Relaxed point defects in Sc3Ga5O12 (P-1)

Each is one defect in a periodic cell, named by the atoms that it adds and removes. Nearby atoms may have rearranged, and its site needn't be the most stable one. Unless it was free, the lattice is the bulk crystal's, which may come from another functional.

Sc in place of one O atom (Ga30O71Sc19, charge -1), loosely relaxed in r2SCAN:
120
Lattice="-5.6465 1.9553 8.1173 -6.8681 5.2445 -8.0703 -10.9139 -7.2754 -0.0021" pbc="T T T"
O -6.176 4.642 -6.847
Ga -12.952 -0.117 -6.372
Ga -10.976 2.62 -6.446
O -14.162 1.584 -6.322
O -14.678 -1.036 -5.842
Sc -16.007 0.698 -5.802
Ga -18.21 -2.032 -5.553
O -9.337 2.442 -5.64
O -11.986 3.304 -5.052
O -15.131 -3.862 -5.045
O -9.787 -0.487 -4.955
O -17.411 -0.469 -4.919
O -12.596 0.363 -4.539
Ga -14.632 -2.194 -4.387
Sc -5.803 2.259 -4.363
Sc -13.513 2.163 -4.262
O -7.173 3.96 -4.204
O -15.38 1.238 -3.763
O -7.617 1.261 -3.791
Ga -11.008 0.07 -3.669
Sc -9.005 2.912 -3.661
O -13.047 -2.477 -3.507
Ga -18.328 0.28 -3.512
O -9.959 4.872 -3.488
Ga -20.387 -0.556 -3.268
O -15.773 -1.631 -3.047
O -10.491 1.681 -3.016
O -2.704 1.811 -2.932
Ga -15.237 0.004 -2.37
Ga -7.48 -0.005 -2.447
O -13.183 2.7 -2.357
O -5.397 2.723 -2.393
Sc -9.531 -2.774 -2.274
Sc -17.344 -2.777 -2.235
O -10.911 -1.099 -2.216
Sc -14.172 4.463 -2.184
O -18.524 -1.108 -2.062
O -11.419 -3.678 -1.692
Ga -12.634 -2.006 -1.677
O -21.449 -0.328 -1.684
O -5.83 -0.307 -1.695
O -8.234 3.461 -1.721
O -16.059 3.599 -1.684
Ga -14.673 -4.73 -1.618
O -13.614 -0.334 -1.589
Ga -11.408 2.672 -1.579
Sc -9.808 4.813 -1.235
O -8.58 0.613 -1.084
O -11.737 -6.57 -1.011
O -14.102 -3.084 -0.951
O -16.358 0.625 -1.026
O -9.108 -2.193 -0.384
Ga -11.319 -4.909 -0.301
O -16.896 -2.222 -0.322
Sc -10.171 -0.422 -0.259
Ga -15.999 2.307 -0.349
Ga -8.199 2.254 -0.325
O -13.807 5.091 -0.299
Sc -17.952 -0.488 -0.202
Sc -2.362 -0.44 -0.195
O -3.684 1.364 -0.175
O -19.269 1.297 -0.142
O -11.442 1.299 -0.148
O -12 -1.471 0.229
O -4.233 -1.441 0.191
Sc -5.567 0.322 0.23
Sc -13.266 0.35 0.3
Ga -11.994 4.857 0.331
O -9.631 -5.147 0.384
Ga -15.234 -2.405 0.353
Ga -7.452 -2.435 0.367
O -19.784 -1.422 0.379
Sc -21.152 0.238 0.394
O -14.367 2.048 0.449
O -6.601 2.056 0.497
O -9.412 3.08 0.847
O -17.128 2.912 1.004
O -12.443 -4.328 1.092
O -7.072 -0.791 1.097
O -14.79 -0.804 1.167
Ga -14.056 -5.36 1.631
O -9.765 0.272 1.632
O -15.217 -3.655 1.689
Ga -11.899 -2.636 1.664
O -17.603 0.173 1.709
O -2.085 0.289 1.734
Ga -10.846 1.921 1.707
O -12.084 3.563 1.813
Ga -8.815 4.612 1.76
O -4.928 0.768 2.122
O -12.533 0.918 2.287
Sc -13.924 2.661 2.332
O -10.244 -2.825 2.443
Ga -15.957 -0.131 2.441
Ga -8.15 -0.091 2.434
Sc -6.075 2.598 2.405
O -18.094 -2.942 2.491
O -12.936 -1.973 3.047
O -7.658 1.519 3.192
O -14.475 -5.029 3.461
O -10.379 2.468 3.51
Ga -4.73 -0.251 3.636
Sc -14.611 -3.009 3.707
Ga -12.447 -0.281 3.7
O -15.893 -1.363 3.845
O -7.962 -1.315 3.826
Sc -9.776 -2.208 4.349
O -16.49 -3.939 4.426
Sc -17.768 -2.317 4.405
O -10.83 -0.477 4.548
Ga -8.865 2.118 4.477
O -13.645 0.309 4.993
O -5.811 0.395 5.007
O -11.172 -3.31 5.306
O -14.09 -2.566 5.649
Ga -5.415 2.048 5.733
O -8.745 0.945 5.912
Ga -10.466 -0.016 6.408
Ga -12.467 -2.753 6.506
O -11.974 -1.067 7.129

Sc in place of one O atom (Ga30O71Sc19, charge +2, atomic moments summing to 0.8 μB), loosely relaxed in r2SCAN:
120
Lattice="-5.6465 1.9553 8.1173 -6.8681 5.2445 -8.0703 -10.9139 -7.2754 -0.0021" pbc="T T T"
O -6.213 4.465 -6.915
Ga -7.737 3.148 -6.778
Ga -10.977 2.646 -6.547
Ga -12.951 -0.089 -6.365
O -14.178 1.585 -6.346
O -14.698 -1.026 -5.823
O -9.198 2.451 -5.834
Sc -16.029 0.729 -5.743
Ga -18.088 -1.897 -5.578
O -11.943 3.315 -5.142
O -9.873 -0.488 -4.947
O -17.579 -0.345 -4.851
O -12.61 0.385 -4.538
Ga -14.565 -2.229 -4.411
Sc -5.739 2.237 -4.376
O -7.125 3.925 -4.381
Sc -13.515 2.201 -4.318
O -7.579 1.239 -3.841
O -15.376 1.265 -3.78
O -9.813 4.743 -3.767
Sc -8.943 2.881 -3.696
Ga -11.048 0.142 -3.628
Ga -18.812 0.219 -3.596
O -13.008 -2.56 -3.52
O -15.779 -1.619 -3.146
O -10.512 1.8 -3.006
Ga -15.263 0.006 -2.42
Ga -7.444 0.032 -2.414
O -13.179 2.723 -2.404
O -5.374 2.781 -2.45
Sc -17.292 -2.74 -2.322
Sc -9.496 -2.715 -2.32
O -18.753 -1.054 -2.226
O -10.916 -1.055 -2.228
Ga -9.478 5.186 -1.974
O -8.18 3.52 -1.838
Ga -14.645 -4.68 -1.657
O -11.369 -3.64 -1.714
Ga -12.636 -1.997 -1.697
O -5.793 -0.254 -1.67
O -16.068 3.577 -1.696
O -13.63 -0.323 -1.647
Ga -11.464 2.752 -1.574
O -21.58 -0.576 -1.408
O -16.415 0.642 -1.095
O -8.589 0.711 -1.118
O -14.129 -3.042 -0.966
O -6.292 -2.995 -0.979
Sc -2.396 -0.245 -0.464
Ga -11.278 -4.885 -0.355
O -16.911 -2.183 -0.406
O -9.056 -2.135 -0.421
Ga -15.982 2.288 -0.356
Ga -8.205 2.369 -0.378
O -13.766 5.203 -0.421
Sc -17.98 -0.448 -0.259
Sc -10.149 -0.409 -0.304
O -19.275 1.321 -0.161
O -11.425 1.333 -0.155
O -3.647 1.427 -0.2
O -4.164 -1.381 0.134
O -11.994 -1.451 0.191
Sc -13.275 0.311 0.238
Sc -5.503 0.376 0.247
Sc -10.92 4.766 0.201
Ga -15.26 -2.439 0.39
Ga -7.426 -2.394 0.371
O -19.853 -1.45 0.377
Sc -21.08 0.365 0.371
O -9.669 -5.175 0.457
O -14.36 2.033 0.47
O -6.604 2.095 0.461
O -9.447 3.169 0.866
O -12.401 -4.307 1.007
O -17.104 2.913 1.002
O -14.847 -0.787 1.129
O -6.984 -0.759 1.119
O -1.909 0.18 1.548
Ga -11.884 -2.619 1.632
O -9.733 0.226 1.605
Ga -13.888 -5.358 1.708
O -17.644 0.167 1.654
Ga -10.791 1.8 1.677
O -12.15 3.707 1.706
O -15.127 -3.698 1.757
Ga -8.607 4.654 1.789
O -4.675 0.949 2.192
O -12.496 0.912 2.257
O -10.232 -2.794 2.424
Ga -16.019 -0.175 2.441
Ga -8.129 -0.109 2.429
Sc -13.921 2.41 2.412
Sc -6.044 2.61 2.363
O -17.918 -2.876 2.499
O -20.744 -1.93 2.988
O -12.928 -1.914 2.992
O -7.651 1.545 3.118
O -10.412 2.434 3.437
O -13.518 -4.869 3.559
Ga -4.617 -0.261 3.596
Sc -14.481 -3.056 3.743
Ga -12.416 -0.281 3.7
O -15.839 -1.381 3.846
O -8.007 -1.33 3.815
O -16.278 -4.077 4.327
Sc -9.848 -2.282 4.376
Ga -8.863 2.13 4.387
Sc -17.635 -2.381 4.48
O -10.823 -0.496 4.559
O -5.767 0.34 4.923
O -13.615 0.378 4.954
O -8.359 3.769 5.121
O -11.417 -3.407 5.168
O -14.124 -2.54 5.708
Ga -5.295 1.956 5.702
Sc -7.318 -0.78 5.787
O -8.748 0.949 5.807
Ga -10.457 0.001 6.387
Ga -12.475 -2.695 6.503
O -17.349 -4.534 6.936

Sc in place of one O atom (Ga30O71Sc19, charge +4, atomic moments summing to 0.7 μB), loosely relaxed in r2SCAN:
120
Lattice="-5.6465 1.9553 8.1173 -6.8681 5.2445 -8.0703 -10.9139 -7.2754 -0.0021" pbc="T T T"
O -6.239 4.582 -6.868
Ga -7.526 3.245 -6.737
Ga -10.882 2.671 -6.481
Ga -12.965 -0.076 -6.386
O -14.691 -1.016 -5.849
Sc -16.001 0.724 -5.779
O -9.077 2.512 -5.823
Ga -18.087 -1.771 -5.57
O -11.877 3.347 -5.067
O -9.895 -0.529 -4.975
O -17.554 -0.254 -4.822
O -12.625 0.429 -4.538
Ga -14.54 -2.199 -4.433
Sc -13.54 2.23 -4.383
Sc -5.643 2.268 -4.382
O -7.089 3.996 -4.379
O -15.314 1.299 -3.75
O -7.503 1.271 -3.796
Ga -11.072 0.079 -3.667
Sc -8.725 2.934 -3.735
Ga -18.814 0.291 -3.594
O -12.981 -2.496 -3.537
O -10.133 4.528 -3.287
O -10.312 1.723 -3.232
O -15.739 -1.59 -3.144
O -2.702 1.84 -2.985
O -5.36 2.799 -2.455
Ga -15.215 0.023 -2.399
Ga -7.423 0.024 -2.375
O -13.018 2.922 -2.372
Sc -17.233 -2.693 -2.313
Sc -9.513 -2.715 -2.318
O -18.658 -1.013 -2.273
Ga -11.125 3.074 -2.345
O -10.925 -1.036 -2.221
O -8.261 3.641 -1.764
O -11.385 -3.65 -1.734
Ga -12.632 -2.01 -1.702
O -16.015 3.598 -1.692
Ga -9.322 5.394 -1.698
Ga -14.636 -4.693 -1.64
O -21.431 -0.417 -1.563
O -13.611 -0.314 -1.565
O -5.781 -0.27 -1.633
O -16.369 0.68 -1.078
O -8.596 0.745 -1.136
O -14.122 -3.05 -0.961
O -6.289 -3.009 -0.957
Ga -11.252 -4.888 -0.37
O -16.896 -2.161 -0.413
O -9.054 -2.08 -0.432
Sc -2.365 -0.263 -0.375
Ga -8.174 2.377 -0.368
O -13.734 4.976 -0.388
Sc -17.931 -0.398 -0.25
Sc -10.154 -0.37 -0.328
Ga -16.012 2.325 -0.341
Sc -12.732 3.035 -0.266
O -3.603 1.401 -0.192
O -19.268 1.32 -0.128
O -11.537 1.398 -0.074
O -19.793 -1.493 0.166
O -11.957 -1.489 0.208
O -4.127 -1.391 0.168
Sc -5.473 0.377 0.268
O -9.635 -5.191 0.436
Ga -15.272 -2.474 0.382
Ga -7.428 -2.362 0.357
Sc -13.268 0.099 0.393
Sc -21.155 0.228 0.393
O -6.543 2.103 0.414
O -14.303 2.032 0.451
O -9.401 3.01 0.891
O -12.372 -4.328 1.019
O -6.96 -0.751 1.137
O -17.048 2.938 1.062
O -14.896 -0.826 1.155
O -9.768 0.179 1.606
O -1.959 0.178 1.647
Ga -8.786 4.617 1.628
Ga -13.893 -5.327 1.709
O -7.29 -3.612 1.736
Ga -11.839 -2.654 1.659
O -17.667 0.175 1.667
Ga -10.725 1.798 1.727
O -12.217 3.601 1.699
O -15.132 -3.703 1.759
O -4.673 0.984 2.205
O -12.496 0.904 2.316
Sc -6.105 2.673 2.328
O -18.071 -2.877 2.439
O -10.189 -2.789 2.44
Ga -8.149 -0.099 2.394
Ga -16.067 -0.213 2.454
Sc -13.91 2.385 2.567
O -20.739 -1.876 2.943
O -12.916 -1.92 2.983
O -7.644 1.519 3.132
O -10.393 2.446 3.477
O -13.538 -4.898 3.58
Ga -4.656 -0.169 3.599
Sc -14.493 -3.055 3.746
Ga -12.395 -0.309 3.748
O -15.852 -1.392 3.848
O -7.999 -1.313 3.8
O -16.32 -4.037 4.295
Sc -17.683 -2.349 4.403
Sc -9.852 -2.298 4.394
Ga -8.827 2.167 4.394
O -10.789 -0.488 4.591
O -13.626 0.407 4.944
O -5.779 0.421 4.945
O -11.424 -3.361 5.2
Sc -7.418 -0.579 5.641
O -14.133 -2.516 5.698
Ga -5.24 2.035 5.691
O -8.736 1.01 5.854
Ga -10.467 -0.007 6.427
Ga -12.519 -2.708 6.545
O -17.31 -4.592 6.99

Ga in place of one O atom (Ga31O71Sc18, charge +1), loosely relaxed in r2SCAN:
120
Lattice="-5.6465 1.9553 8.1173 -6.8681 5.2445 -8.0703 -10.9139 -7.2754 -0.0021" pbc="T T T"
O -17.073 -2.562 -6.848
Ga -12.967 -0.077 -6.396
Ga -10.938 2.651 -6.432
O -14.692 -1.017 -5.861
Sc -16.069 0.698 -5.778
O -9.294 2.444 -5.641
Ga -18.245 -2.024 -5.548
O -11.983 3.381 -5.081
O -17.607 -0.405 -4.949
O -12.642 0.372 -4.563
Ga -14.597 -2.196 -4.429
Sc -13.552 2.207 -4.373
Sc -5.762 2.256 -4.368
O -7.153 3.958 -4.221
Ga -11.05 -0.02 -3.757
O -15.401 1.266 -3.806
O -7.584 1.284 -3.773
Ga -18.729 0.32 -3.71
Sc -8.99 2.91 -3.675
O -13.03 -2.505 -3.536
O -9.919 4.779 -3.475
O -10.504 1.614 -3.154
O -15.773 -1.584 -3.13
O -2.707 1.824 -2.964
Ga -15.228 0.045 -2.42
Ga -7.453 0.03 -2.405
O -13.241 2.659 -2.416
O -5.393 2.795 -2.411
Sc -17.283 -2.709 -2.323
Sc -9.534 -2.728 -2.302
O -18.59 -0.914 -2.294
O -10.935 -1.077 -2.233
Sc -14.193 4.467 -2.225
Ga -9.341 5.643 -1.917
Ga -11.56 2.253 -1.773
O -11.411 -3.672 -1.738
Ga -12.655 -2.006 -1.69
O -8.351 3.697 -1.662
Ga -14.665 -4.736 -1.619
O -13.621 -0.317 -1.615
O -5.818 -0.26 -1.614
O -21.421 -0.209 -1.624
O -16.361 0.702 -1.095
O -8.611 0.726 -1.114
O -14.143 -3.072 -0.974
O -6.304 -2.992 -0.971
Ga -10.508 3.832 -0.55
Ga -11.288 -4.897 -0.351
O -16.913 -2.168 -0.399
O -9.081 -2.141 -0.408
Ga -8.098 2.333 -0.387
Sc -17.889 -0.375 -0.263
Sc -10.167 -0.43 -0.268
Sc -2.35 -0.368 -0.263
Ga -15.973 2.346 -0.326
O -13.795 5.109 -0.324
O -19.241 1.346 -0.151
O -3.65 1.383 -0.164
O -11.498 1.209 -0.123
O -19.755 -1.406 0.146
O -12.008 -1.481 0.195
O -4.188 -1.411 0.201
Sc -13.323 0.278 0.322
Sc -5.466 0.33 0.312
O -9.619 -5.111 0.377
Ga -15.275 -2.484 0.372
Ga -7.441 -2.382 0.363
Sc -21.12 0.334 0.362
O -6.524 2.091 0.444
O -14.348 2.04 0.455
Ga -12.169 5.018 0.537
O -9.386 3.065 0.861
O -12.418 -4.301 1.003
O -17.109 2.941 1.027
O -14.865 -0.848 1.117
O -7.036 -0.742 1.125
Ga -11.912 -2.625 1.645
O -9.781 0.248 1.638
Ga -8.745 4.731 1.641
Ga -13.92 -5.337 1.732
O -7.336 -3.639 1.721
O -17.635 0.17 1.662
O -2.07 0.25 1.681
O -15.157 -3.702 1.769
Ga -10.88 1.815 1.793
O -12.084 3.553 1.814
O -12.557 0.913 2.303
O -4.733 0.978 2.28
O -18.069 -2.874 2.44
O -10.266 -2.811 2.443
Ga -15.998 -0.204 2.418
Ga -8.166 -0.091 2.444
Sc -13.941 2.616 2.357
Sc -6.104 2.65 2.364
O -20.767 -1.886 2.957
O -12.959 -1.908 2.999
O -15.456 1.408 3.108
O -7.653 1.536 3.159
O -10.393 2.442 3.534
O -13.51 -4.828 3.576
Ga -12.46 -0.273 3.733
Ga -4.642 -0.214 3.691
Sc -14.513 -3.049 3.762
O -15.877 -1.387 3.841
O -8.01 -1.308 3.833
O -16.354 -4.034 4.312
Sc -17.714 -2.336 4.412
Sc -9.845 -2.245 4.373
Ga -8.844 2.122 4.462
O -10.842 -0.47 4.571
O -13.639 0.367 5.011
O -5.766 0.36 5.055
O -11.404 -3.346 5.161
O -14.117 -2.504 5.687
Ga -5.32 2.031 5.707
O -8.736 0.946 5.892
O -9.213 -1.647 6.378
Ga -10.466 0.011 6.413
Ga -12.49 -2.694 6.509
O -17.348 -4.595 7.029

Ga in place of one O atom (Ga31O71Sc18, charge +3), loosely relaxed in r2SCAN:
120
Lattice="-5.6465 1.9553 8.1173 -6.8681 5.2445 -8.0703 -10.9139 -7.2754 -0.0021" pbc="T T T"
O -6.111 4.466 -6.969
Ga -10.96 2.588 -6.457
Ga -12.939 -0.124 -6.363
O -14.169 1.584 -6.333
O -14.67 -1.052 -5.853
Sc -16.003 0.692 -5.83
Ga -18.149 -2.132 -5.653
O -9.331 2.396 -5.626
O -15.124 -3.842 -5.066
O -12.04 3.293 -5.124
O -17.484 -0.518 -5.04
O -9.839 -0.496 -4.937
O -12.594 0.385 -4.526
Ga -14.598 -2.186 -4.374
Sc -13.564 2.159 -4.325
Sc -5.763 2.253 -4.331
O -7.159 3.949 -4.227
Ga -18.396 0.38 -3.781
O -15.418 1.237 -3.78
O -7.596 1.269 -3.776
Sc -8.966 2.91 -3.696
Ga -11.019 0.106 -3.638
O -13.021 -2.499 -3.496
O -10.049 4.71 -3.511
O -15.798 -1.608 -3.08
Ga -20.433 -0.942 -2.911
O -10.527 1.781 -2.931
O -2.693 1.836 -2.942
O -18.652 -0.905 -2.362
Ga -15.243 0.015 -2.376
Ga -7.432 0.012 -2.406
O -13.19 2.782 -2.383
O -5.404 2.789 -2.382
Sc -17.336 -2.737 -2.293
Sc -9.507 -2.725 -2.26
O -10.909 -1.048 -2.192
O -11.393 -3.651 -1.683
Ga -12.648 -1.984 -1.667
O -16.088 3.581 -1.698
Ga -14.659 -4.72 -1.598
O -21.542 -0.32 -1.615
O -13.61 -0.286 -1.595
O -5.798 -0.263 -1.613
Ga -11.617 2.431 -1.589
O -8.37 3.549 -1.639
O -16.411 0.646 -1.074
O -8.575 0.659 -1.087
O -11.763 -6.534 -1.049
O -6.306 -3.006 -0.961
O -14.131 -3.063 -0.925
Ga -9.867 4.303 -0.691
O -16.932 -2.198 -0.375
O -13.778 5.077 -0.389
Ga -11.297 -4.894 -0.313
O -9.078 -2.149 -0.349
Sc -17.957 -0.441 -0.256
Sc -10.148 -0.426 -0.257
Ga -8.068 2.23 -0.309
Ga -15.986 2.302 -0.348
Sc -2.364 -0.397 -0.235
O -19.268 1.272 -0.161
O -11.45 1.356 -0.116
O -3.63 1.373 -0.148
O -11.999 -1.441 0.222
O -4.183 -1.436 0.21
O -19.859 -1.564 0.254
Sc -5.445 0.324 0.306
O -9.627 -5.198 0.379
Ga -15.282 -2.478 0.414
Ga -7.412 -2.377 0.391
Sc -21.112 0.269 0.359
Sc -13.325 0.278 0.352
Ga -12.203 4.766 0.427
O -14.354 2.035 0.455
O -6.476 2.083 0.491
O -9.344 3.087 0.865
O -17.126 2.886 1.002
O -12.407 -4.312 1.069
O -7.01 -0.73 1.141
O -14.868 -0.834 1.163
Ga -11.917 -2.611 1.648
O -9.767 0.283 1.631
Ga -13.903 -5.367 1.716
O -17.64 0.13 1.662
O -2.014 0.237 1.689
O -15.094 -3.721 1.822
Ga -10.847 1.87 1.767
O -12.055 3.533 1.783
Ga -8.721 4.653 1.824
O -12.538 0.917 2.294
O -4.687 0.962 2.304
Ga -8.159 -0.07 2.439
Sc -13.951 2.581 2.377
Sc -6.068 2.636 2.409
O -18 -2.875 2.509
O -10.297 -2.888 2.474
Ga -16.011 -0.168 2.471
O -12.938 -1.921 3.029
O -7.65 1.55 3.177
O -10.373 2.475 3.518
Ga -4.793 -0.311 3.635
O -13.392 -4.938 3.733
Ga -12.441 -0.264 3.729
Sc -14.501 -3.011 3.79
O -8.007 -1.321 3.805
O -15.842 -1.382 3.878
O -16.309 -4.036 4.348
Sc -9.833 -2.211 4.355
Sc -17.685 -2.322 4.475
Ga -8.851 2.141 4.478
O -10.82 -0.446 4.562
O -13.623 0.351 5.015
O -5.837 0.378 4.999
O -11.355 -3.314 5.182
O -14.103 -2.526 5.714
Ga -5.457 2.028 5.732
Sc -7.401 -0.73 5.79
O -8.749 0.961 5.904
Ga -10.478 -0.001 6.418
Ga -12.477 -2.72 6.537

Ga in place of one O atom (Ga31O71Sc18, charge +5), loosely relaxed in r2SCAN:
120
Lattice="-5.6465 1.9553 8.1173 -6.8681 5.2445 -8.0703 -10.9139 -7.2754 -0.0021" pbc="T T T"
O -11.431 1.031 -7.099
O -6.085 4.527 -6.969
Ga -10.818 2.705 -6.541
Ga -12.916 0.018 -6.433
O -14.198 1.585 -6.254
Ga -18.169 -2.086 -5.675
O -9.22 2.462 -5.712
O -14.569 -0.816 -5.266
O -11.781 3.464 -5.143
O -17.586 -0.477 -4.927
O -12.438 0.567 -4.454
Sc -13.355 2.553 -4.525
Ga -14.926 -2.486 -4.336
Sc -5.796 2.154 -4.348
O -7.066 3.96 -4.286
O -7.614 1.263 -3.814
Sc -8.924 3.003 -3.766
Ga -13.56 -0.558 -3.589
Ga -18.782 0.146 -3.625
Ga -10.724 0.211 -3.615
O -13.163 -2.399 -3.498
O -9.834 4.806 -3.534
O -15.828 -1.527 -3.048
O -2.685 1.888 -3.007
O -10.411 1.866 -2.928
O -13.176 2.727 -2.516
O -5.335 2.871 -2.471
Ga -7.432 0.046 -2.415
Sc -17.439 -2.765 -2.345
Sc -9.503 -2.711 -2.329
O -18.743 -1.022 -2.175
O -10.963 -1.03 -2.247
O -11.404 -3.667 -1.773
O -21.48 -0.33 -1.699
O -13.686 -0.339 -1.729
O -8.285 3.611 -1.718
Ga -9.553 5.253 -1.706
Ga -14.654 -4.723 -1.63
O -5.81 -0.23 -1.622
Ga -11.548 2.562 -1.633
Ga -12.532 -2.142 -1.508
Ga -15.505 -0.705 -1.402
O -16.55 0.744 -1.085
O -8.571 0.669 -1.09
O -14.166 -3.008 -0.957
O -11.041 4.222 -0.976
O -6.309 -3.012 -0.947
O -16.713 -1.969 -0.502
Ga -11.321 -4.918 -0.392
O -9.103 -2.172 -0.389
Ga -15.978 2.346 -0.367
Ga -8.176 2.325 -0.376
O -13.792 5.083 -0.386
Sc -10.11 -0.4 -0.271
Sc -2.336 -0.361 -0.317
Sc -18.112 -0.366 -0.208
O -11.427 1.348 -0.22
O -3.623 1.408 -0.186
O -19.36 1.366 -0.059
O -4.176 -1.372 0.137
Sc -21.214 0.246 0.141
O -11.987 -1.453 0.218
O -19.86 -1.444 0.208
Sc -13.177 0.382 0.33
Sc -5.477 0.373 0.304
O -9.663 -5.18 0.388
Ga -7.452 -2.393 0.375
O -14.335 2.031 0.375
O -6.521 2.127 0.398
Ga -12.153 4.817 0.402
Ga -15.228 -2.549 0.514
O -14.892 -0.741 0.923
O -12.414 -4.258 0.953
O -9.307 2.93 0.965
O -6.996 -0.803 1.211
O -2.005 0.25 1.615
Ga -8.793 4.584 1.593
Ga -13.881 -5.354 1.716
Ga -11.884 -2.633 1.688
O -9.839 0.189 1.65
O -17.661 0.263 1.7
Ga -10.769 1.902 1.726
O -12.027 3.543 1.746
O -15.151 -3.725 1.834
Sc -9.279 -4.612 2.197
O -12.531 0.948 2.22
O -4.701 1.017 2.231
Sc -6.15 2.629 2.339
Sc -13.89 2.658 2.285
O -18.051 -2.824 2.372
Ga -15.978 -0.106 2.377
Ga -8.211 -0.099 2.44
O -10.247 -2.898 2.525
O -9.915 5.239 2.907
O -12.981 -1.865 2.962
O -15.42 1.506 3.097
O -7.675 1.514 3.15
O -13.48 -4.824 3.536
O -10.428 2.379 3.561
Ga -12.518 -0.206 3.669
Ga -4.521 -0.105 3.67
Sc -14.486 -3.08 3.792
O -8.1 -1.412 3.808
O -15.858 -1.328 3.775
O -16.383 -3.984 4.291
Sc -17.684 -2.311 4.311
Sc -10.039 -2.124 4.418
Ga -8.843 2.16 4.447
O -10.935 -0.421 4.583
O -5.82 0.366 4.912
O -13.664 0.402 4.983
O -11.453 -3.426 5.159
Ga -5.367 2.006 5.628
O -14.147 -2.512 5.723
Sc -7.361 -0.736 5.799
O -8.743 0.951 5.85
O -9.246 -1.656 6.336
Ga -10.486 0.059 6.428
Ga -12.502 -2.706 6.512
O -17.33 -4.605 6.992

Ga in place of one O atom (Ga31O71Sc18, charge -1), loosely relaxed in r2SCAN:
120
Lattice="-5.6465 1.9553 8.1173 -6.8681 5.2445 -8.0703 -10.9139 -7.2754 -0.0021" pbc="T T T"
O -11.466 0.994 -7.085
O -17.107 -2.607 -6.848
Ga -12.968 -0.085 -6.383
Ga -10.923 2.65 -6.425
O -14.696 -1.011 -5.822
Sc -16.068 0.655 -5.764
O -9.296 2.414 -5.627
Ga -18.26 -2.056 -5.543
O -15.125 -3.875 -5.066
O -12 3.366 -5.086
O -17.619 -0.427 -4.931
O -12.629 0.377 -4.548
Ga -14.613 -2.209 -4.405
Sc -13.552 2.196 -4.345
Sc -5.772 2.236 -4.33
O -7.103 3.931 -4.238
O -7.583 1.234 -3.767
O -15.404 1.252 -3.782
O -9.738 4.865 -3.845
Ga -11.042 0.038 -3.707
Ga -18.73 0.275 -3.667
Sc -8.964 2.932 -3.623
O -13.032 -2.52 -3.517
O -15.774 -1.594 -3.104
O -10.516 1.658 -3.075
Ga -15.245 0.026 -2.39
Ga -7.457 0.016 -2.389
O -13.265 2.65 -2.396
O -5.319 2.777 -2.409
Sc -17.304 -2.767 -2.29
Sc -9.53 -2.715 -2.304
O -18.638 -0.964 -2.259
O -10.937 -1.077 -2.218
Sc -14.175 4.468 -2.212
Ga -9.5 5.652 -2.09
O -8.027 3.373 -1.815
O -11.393 -3.682 -1.725
Ga -12.645 -2.006 -1.681
O -21.34 0.042 -1.714
Ga -11.554 2.382 -1.673
O -16.078 3.584 -1.681
Ga -14.618 -4.727 -1.614
O -13.628 -0.329 -1.593
O -5.809 -0.274 -1.617
O -8.606 0.633 -1.068
O -16.379 0.689 -1.078
O -6.306 -3.005 -0.964
O -14.115 -3.066 -0.948
Ga -10.505 4.181 -0.748
O -16.901 -2.176 -0.371
O -9.088 -2.168 -0.392
Ga -8.146 2.286 -0.375
Ga -11.262 -4.919 -0.34
Sc -2.353 -0.364 -0.279
Ga -15.981 2.325 -0.311
O -13.889 5.087 -0.295
Sc -17.942 -0.416 -0.228
Sc -10.171 -0.441 -0.244
O -3.662 1.39 -0.164
O -11.481 1.211 -0.129
O -19.24 1.359 -0.123
O -12.001 -1.486 0.215
O -4.198 -1.41 0.208
Sc -13.303 0.289 0.331
Sc -5.475 0.331 0.309
O -9.612 -5.135 0.406
Ga -15.262 -2.468 0.382
Ga -7.443 -2.408 0.376
Sc -21.12 0.237 0.362
O -19.665 -1.25 0.473
O -14.361 2.018 0.483
O -6.581 2.032 0.503
Ga -12.223 4.918 0.548
O -9.427 3.134 0.777
O -12.409 -4.294 0.99
O -14.833 -0.845 1.147
O -7.028 -0.77 1.136
O -9.753 0.295 1.632
O -2.035 0.29 1.615
Ga -13.909 -5.333 1.724
O -7.342 -3.649 1.744
Ga -11.899 -2.637 1.661
O -17.571 0.223 1.668
Ga -10.867 1.9 1.719
Ga -8.781 4.695 1.709
O -15.151 -3.699 1.77
O -12.116 3.532 1.895
O -12.526 0.907 2.295
O -4.729 0.98 2.257
Ga -15.968 -0.174 2.436
Ga -8.157 -0.098 2.447
Sc -13.936 2.61 2.397
Sc -6.096 2.639 2.37
O -18.089 -2.926 2.489
O -10.252 -2.82 2.456
O -12.943 -1.907 3.006
O -15.442 1.416 3.18
O -7.601 1.493 3.21
O -13.479 -4.796 3.549
O -10.339 2.451 3.495
Ga -4.599 -0.233 3.649
Ga -12.433 -0.266 3.726
Sc -14.499 -3.046 3.771
O -15.872 -1.384 3.841
O -8.014 -1.316 3.841
O -16.34 -4.027 4.302
Sc -17.698 -2.34 4.417
Sc -9.84 -2.271 4.392
Ga -8.826 2.12 4.459
O -10.829 -0.488 4.581
O -13.616 0.348 5.015
O -5.659 0.334 5.091
O -11.41 -3.368 5.173
O -8.298 3.751 5.186
O -14.097 -2.454 5.671
Ga -5.276 2.053 5.709
O -8.738 0.936 5.884
Ga -10.461 -0.006 6.425
Ga -12.501 -2.718 6.526
O -17.337 -4.607 7.018
